Relaxed structures from a DFT study of HCHO adsorbed on bare monoclinic HfO2(-111)

They can include metastable forms and reference structures, such as a clean host or a free molecule. Learned potentials proposed many of the starting structures, and made any amorphous part.

A slab (CH2Hf36O73), relaxed in r2SCAN+rVV10 with the first 36 atoms held:
112
Lattice="11.8704 0 0 -4.9449 11.0328 0 0 0 26" pbc="T T F"
O 7.925 3.174 5
O 2.319 6.852 5
O -3.286 10.529 5
O 10.59 0.415 5.448
O 4.985 4.093 5.448
O -0.62 7.771 5.448
O 4.385 0.5 5.553
O -1.22 4.177 5.553
O 5.045 7.855 5.553
O 8.164 0.628 5.949
Hf 9.442 2.306 5.904
O 2.559 4.306 5.949
Hf 3.837 5.984 5.904
O -3.046 7.983 5.949
Hf -1.768 9.662 5.904
O 1.771 1.988 6.135
O 8.036 5.665 6.135
O 2.431 9.343 6.135
Hf 3.791 2.556 6.16
Hf -1.815 6.234 6.16
Hf 4.451 9.911 6.16
Hf 6.25 0.095 6.445
Hf 0.579 0.316 6.425
Hf 0.645 3.773 6.445
Hf 6.844 3.994 6.425
Hf 6.91 7.45 6.445
Hf 1.239 7.671 6.425
O 5.826 2.099 6.943
O 0.221 5.776 6.943
O 6.486 9.454 6.943
O -0.571 2.208 7.154
O 5.695 5.886 7.154
O 0.089 9.564 7.154
O 8.513 3.061 7.492
O 2.908 6.738 7.492
O -2.697 10.416 7.492
O 3.727 2.91 8.14
O -1.87 6.569 8.128
O 4.409 10.269 8.123
O 6.637 0.18 8.493
O 1.048 3.858 8.508
O 7.294 7.532 8.492
O 0.245 0.285 8.743
O 6.489 3.947 8.731
O 0.882 7.609 8.743
Hf 5.472 2.032 9.04
Hf -0.113 5.691 9.034
Hf 6.149 9.382 9.025
O 4.211 0.422 9.164
O -1.396 4.109 9.162
O 4.869 7.797 9.178
Hf -0.275 2.261 9.279
Hf 5.973 5.923 9.275
Hf 0.373 9.594 9.265
Hf 8.538 3.549 9.496
Hf 2.932 7.212 9.496
Hf -2.663 10.903 9.5
O 9.663 1.678 9.601
O 4.039 5.356 9.579
O -1.566 9.014 9.575
Hf 8.374 0.089 9.717
Hf -2.845 7.428 9.728
Hf 2.806 3.757 9.81
O 2.435 9.197 10.022
O 1.773 1.862 10.117
O 8 5.52 10.06
O 7.233 1.924 10.26
O 1.605 5.585 10.306
O -4.002 9.266 10.265
O -1.136 6.516 10.644
O 5.181 10.236 10.637
O 4.503 2.833 10.65
O -0.216 2.837 11.279
O 5.971 6.443 11.284
O 0.425 10.108 11.262
O 8.862 3.57 11.601
O 3.239 7.251 11.611
O -2.358 10.857 11.571
O 8.046 0.021 11.804
O -3.208 7.374 11.832
O 2.58 3.803 11.995
Hf 7.64 2.006 12.304
Hf 7.606 5.47 12.345
Hf 2.086 9.159 12.31
Hf -3.597 9.38 12.305
Hf 1.42 1.821 12.365
Hf 1.907 5.771 12.372
O 6.505 3.752 12.543
O 0.801 7.524 12.458
O 0.238 0.169 12.562
Hf -1.206 6.917 12.602
Hf 5.134 10.651 12.591
Hf 4.543 3.003 12.744
O 5.771 1.37 12.898
Hf -1.203 3.509 12.865
O 0.054 5.217 12.93
Hf 5.068 7.315 12.863
O 6.375 8.912 12.901
Hf -0.539 10.733 12.878
O 9.501 1.625 13.21
O -1.753 8.94 13.24
O 3.255 1.482 13.305
O -2.396 5.371 13.316
O 3.938 9.136 13.299
O 0.324 2.632 13.771
O 3.473 6.079 13.79
O 6.482 6.273 13.761
O 0.994 9.866 13.769
O 4.274 4.019 14.4
C 3.77 5.18 14.889
H 2.834 5.008 15.439
H 4.497 5.686 15.535

A slab (CH2Hf36O73), relaxed in r2SCAN+rVV10 with the first 36 atoms held:
112
Lattice="11.8704 0 0 -4.9449 11.0328 0 0 0 26" pbc="T T F"
O 7.925 3.174 5
O 2.319 6.852 5
O -3.286 10.529 5
O 10.59 0.415 5.448
O 4.985 4.093 5.448
O -0.62 7.771 5.448
O 4.385 0.5 5.553
O -1.22 4.177 5.553
O 5.045 7.855 5.553
O 8.164 0.628 5.949
Hf 9.442 2.306 5.904
O 2.559 4.306 5.949
Hf 3.837 5.984 5.904
O -3.046 7.983 5.949
Hf -1.768 9.662 5.904
O 1.771 1.988 6.135
O 8.036 5.665 6.135
O 2.431 9.343 6.135
Hf 3.791 2.556 6.16
Hf -1.815 6.234 6.16
Hf 4.451 9.911 6.16
Hf 6.25 0.095 6.445
Hf 0.579 0.316 6.425
Hf 0.645 3.773 6.445
Hf 6.844 3.994 6.425
Hf 6.91 7.45 6.445
Hf 1.239 7.671 6.425
O 5.826 2.099 6.943
O 0.221 5.776 6.943
O 6.486 9.454 6.943
O -0.571 2.208 7.154
O 5.695 5.886 7.154
O 0.089 9.564 7.154
O 8.513 3.061 7.492
O 2.908 6.738 7.492
O -2.697 10.416 7.492
O 3.732 2.887 8.131
O -1.878 6.554 8.125
O 4.393 10.236 8.137
O 6.638 0.172 8.502
O 1.026 3.836 8.497
O 7.289 7.543 8.492
O 0.23 0.265 8.726
O 6.493 3.939 8.729
O 0.889 7.622 8.73
Hf 5.48 2.027 9.034
Hf -0.101 5.7 9.045
Hf 6.136 9.372 9.035
O 4.222 0.428 9.219
O 4.868 7.787 9.229
Hf -0.295 2.229 9.28
O -1.375 4.102 9.268
Hf 5.987 5.922 9.269
Hf 0.378 9.588 9.277
O 9.625 1.665 9.538
Hf 8.532 3.533 9.485
Hf 2.917 7.186 9.535
O -1.579 9.043 9.545
Hf -2.669 10.882 9.474
O 4.056 5.35 9.572
Hf 2.768 3.79 9.744
Hf -2.841 7.441 9.729
Hf 8.37 0.067 9.751
O 8.037 5.512 10.035
O 1.768 1.831 10.056
O 2.425 9.178 10.069
O 7.22 1.913 10.284
O 1.623 5.586 10.264
O -3.99 9.285 10.28
O 4.527 2.896 10.639
O -1.084 6.654 10.591
O 5.201 10.273 10.654
O -0.308 2.513 11.335
O 6.041 6.433 11.264
O 0.383 10.003 11.305
O 8.837 3.55 11.601
O -2.404 10.945 11.607
O 3.162 7.218 11.682
O 2.419 3.64 11.807
O -3.169 7.364 11.827
O 3.088 11.017 11.844
Hf 1.5 1.718 12.244
Hf 7.597 1.977 12.335
Hf -3.604 9.368 12.339
O -0.063 5.067 12.439
Hf 7.653 5.48 12.353
Hf 2.067 9.075 12.361
Hf 1.967 5.582 12.516
Hf 4.479 3.229 12.61
O 6.513 3.776 12.62
Hf -1.149 6.872 12.567
Hf 5.136 10.575 12.626
O 0.254 0.149 12.778
O 5.704 1.456 12.847
Hf -1.295 3.489 12.774
Hf 5.06 7.137 12.842
O 0.846 7.401 12.761
O 6.358 8.846 12.802
Hf -0.512 10.792 12.897
O 4.061 5.239 13.069
O -1.752 8.984 13.225
O 9.47 1.614 13.253
O 3.264 1.665 13.328
O -2.357 5.349 13.338
O 3.94 9.038 13.322
O 0.431 2.789 13.818
O 6.607 6.311 13.768
O 1 9.937 13.79
O 1.764 4.677 14.324
C 0.85 3.791 14.792
H -0.084 4.305 15.116
H 1.244 3.236 15.652
